Relaxed structures: P4/mbm KAlF4(001) on I4/mcm Ba3SiO5(001)

2 cells of KAlF4(001) on 1 of Ba3SiO5(001), with [1-10] along [100]; the film is strained by +2.9% and +2.9% in the plane and −0.9% along its normal. The learned potential PET-MAD placed the film on the substrate, for up to three pairs of terminations. DFT then relaxed up to 6 Å on each side of the interface, with the rest of the substrate held and the rest of the film rigid, and the same atoms of each slab alone.

The interface (12 Al, 24 Ba, 48 F, 12 K, 40 O and 8 Si atoms), relaxed in r2SCAN+rVV10:
144
Lattice="7.2517 0 0 0 7.2517 0 0 0 53.76" pbc="T T F"
O 7.238 7.24 6.833
Ba 6.087 1.927 6.897
Ba 1.157 5.317 6.893
O 0.989 2.771 8.509
O 6.267 4.454 8.493
O 4.512 1.065 8.601
O 2.743 6.19 8.587
Si 0.001 3.621 9.494
Si 3.626 7.249 9.472
Ba 0.002 0.002 9.617
Ba 3.626 3.628 9.566
O 2.65 0.859 10.504
O 6.375 2.658 10.505
O 0.876 4.599 10.492
O 4.601 6.378 10.498
O 0 0 12.306
Ba 4.944 1.318 12.306
Ba 1.318 2.308 12.306
O 3.626 3.626 12.306
Ba 5.934 4.944 12.306
Ba 2.308 5.934 12.306
O 2.697 0.929 14.133
O 6.323 2.697 14.133
O 0.929 4.555 14.133
O 4.555 6.323 14.133
Ba 0 0 15.117
Si 3.626 0 15.117
Si 0 3.626 15.117
Ba 3.626 3.626 15.117
O 4.555 0.929 16.101
O 0.929 2.697 16.101
O 6.323 4.555 16.101
O 2.697 6.323 16.101
O 0 0 17.927
Ba 2.308 1.318 17.927
Ba 5.934 2.308 17.927
O 3.626 3.626 17.927
Ba 1.318 4.944 17.927
Ba 4.944 5.934 17.927
O 4.555 0.929 19.754
O 0.929 2.697 19.754
O 6.323 4.555 19.754
O 2.697 6.323 19.754
Ba 0 0 20.737
Si 3.626 0 20.737
Si 0 3.626 20.737
Ba 3.626 3.626 20.737
O 2.697 0.929 21.721
O 6.323 2.697 21.721
O 0.929 4.555 21.721
O 4.555 6.323 21.721
O 3.635 3.625 23.399
Ba 4.931 1.318 23.534
Ba 1.317 2.328 23.538
Ba 5.922 4.928 23.583
Ba 2.326 5.922 23.576
O 7.238 7.239 23.658
O 2.815 0.985 25.309
O 6.293 2.793 25.326
O 1.048 4.441 25.437
O 4.339 6.146 25.534
Ba 3.653 3.514 26.205
Ba 0.013 0.036 26.271
Si 3.58 0.049 26.438
Si 0.028 3.573 26.408
O 4.702 0.849 27.327
O 0.781 2.443 27.321
O 6.453 4.606 27.377
O 2.478 6.771 27.526
O 3.313 3.857 28.611
Ba 4.786 5.58 29.05
K 1.217 5.201 29.097
K 6.05 2.101 29.152
Ba 2.463 1.755 29.29
F 0.461 0.196 30.6
F 4.459 0.423 30.706
F 0.467 3.365 30.696
F 4.746 3.384 30.823
F 2.541 3.393 32.141
F 0.897 5.439 32.105
F 4.127 5.497 32.054
F 2.473 0.272 32.193
Al 0.65 0 32.361
Al 4.292 0.06 32.431
Al 0.707 3.626 32.416
Al 4.347 3.673 32.467
F 6.096 7.037 32.55
F 0.465 1.809 32.65
F 4.504 1.848 32.844
F 6.169 3.913 32.788
F 0.992 3.777 34.133
F 4.12 7.027 34.14
F 0.809 7.058 34.099
F 4.082 3.941 34.159
K 2.459 1.867 35.445
K 6.084 1.867 35.447
K 2.458 5.493 35.447
K 6.084 5.493 35.445
F 0.653 0.057 36.723
F 4.27 0.057 36.724
F 0.644 3.683 36.724
F 4.279 3.683 36.723
Al 0.649 0.056 38.479
Al 4.274 0.057 38.479
F 2.462 0.419 38.484
F 0.287 1.87 38.48
F 4.635 1.869 38.478
F 2.461 3.321 38.474
Al 0.648 3.683 38.479
Al 4.275 3.682 38.479
F 6.088 4.045 38.484
F 1.009 5.495 38.478
F 3.912 5.495 38.48
F 6.087 6.947 38.474
F 0.645 0.055 40.234
F 4.278 0.056 40.235
F 0.652 3.682 40.235
F 4.271 3.68 40.234
K 2.459 1.867 41.511
K 6.084 1.867 41.513
K 2.458 5.493 41.513
K 6.084 5.493 41.511
F 0.64 0.057 42.805
F 4.262 0.065 42.805
F 0.636 3.69 42.805
F 4.266 3.683 42.805
Al 0.637 0.059 44.565
Al 4.263 0.058 44.565
F 2.45 0.376 44.561
F 0.347 1.871 44.55
F 4.548 1.871 44.557
F 2.45 3.364 44.557
Al 0.637 3.684 44.565
Al 4.263 3.685 44.565
F 6.075 4.002 44.561
F 0.922 5.497 44.557
F 3.973 5.497 44.55
F 6.076 6.989 44.557
F 0.636 0.061 46.326
F 4.263 0.057 46.326
F 0.637 3.683 46.326
F 4.262 3.687 46.326
K 2.45 1.872 46.907
K 6.076 5.498 46.907

The strained slab of P4/mbm KAlF4(001) alone (12 Al, 48 F and 12 K atoms), relaxed in r2SCAN+rVV10:
72
Lattice="7.2517 0 0 0 7.2517 0 0 0 30.24" pbc="T T F"
K 6.035 1.875 6.731
K 2.409 5.501 6.729
F 0.565 0.035 7.279
F 4.252 0.037 7.279
F 0.628 3.661 7.278
F 4.189 3.659 7.279
Al 0.595 0.04 9.035
Al 4.223 0.04 9.035
F 2.409 0.324 9.014
F 0.274 1.853 9.044
F 4.542 1.852 9.047
Al 0.596 3.666 9.035
Al 4.221 3.666 9.035
F 6.034 3.951 9.008
F 0.917 5.479 9.045
F 3.899 5.478 9.041
F 2.408 3.376 9.094
F 6.035 7.002 9.088
F 0.626 0.046 10.794
F 4.191 0.043 10.793
F 0.562 3.671 10.793
F 4.254 3.674 10.794
K 2.415 1.849 12.084
K 6.04 1.849 12.086
K 2.415 5.475 12.086
K 6.041 5.475 12.084
F 0.609 0.039 13.362
F 4.226 0.038 13.362
F 0.601 3.664 13.362
F 4.235 3.665 13.362
Al 0.605 0.038 15.118
Al 4.23 0.038 15.118
F 2.418 0.401 15.123
F 0.243 1.851 15.118
F 4.591 1.851 15.117
F 2.417 3.303 15.113
Al 0.604 3.664 15.118
Al 4.231 3.664 15.118
F 6.044 4.027 15.123
F 0.965 5.477 15.117
F 3.869 5.477 15.118
F 6.043 6.929 15.113
F 0.601 0.036 16.873
F 4.234 0.037 16.873
F 0.608 3.663 16.873
F 4.227 3.662 16.873
K 2.415 1.849 18.15
K 6.04 1.849 18.152
K 2.415 5.475 18.152
K 6.041 5.475 18.15
F 0.596 0.039 19.443
F 4.218 0.046 19.444
F 0.593 3.672 19.444
F 4.222 3.664 19.443
Al 0.593 0.041 21.204
Al 4.219 0.04 21.204
F 2.406 0.358 21.2
F 0.303 1.853 21.189
F 4.504 1.853 21.196
F 2.406 3.345 21.196
Al 0.593 3.666 21.204
Al 4.219 3.667 21.204
F 6.032 3.983 21.2
F 0.878 5.479 21.196
F 3.929 5.479 21.189
F 6.032 6.971 21.196
F 0.592 0.043 22.965
F 4.219 0.038 22.965
F 0.593 3.664 22.965
F 4.218 3.669 22.965
K 2.407 1.853 23.545
K 6.033 5.479 23.545
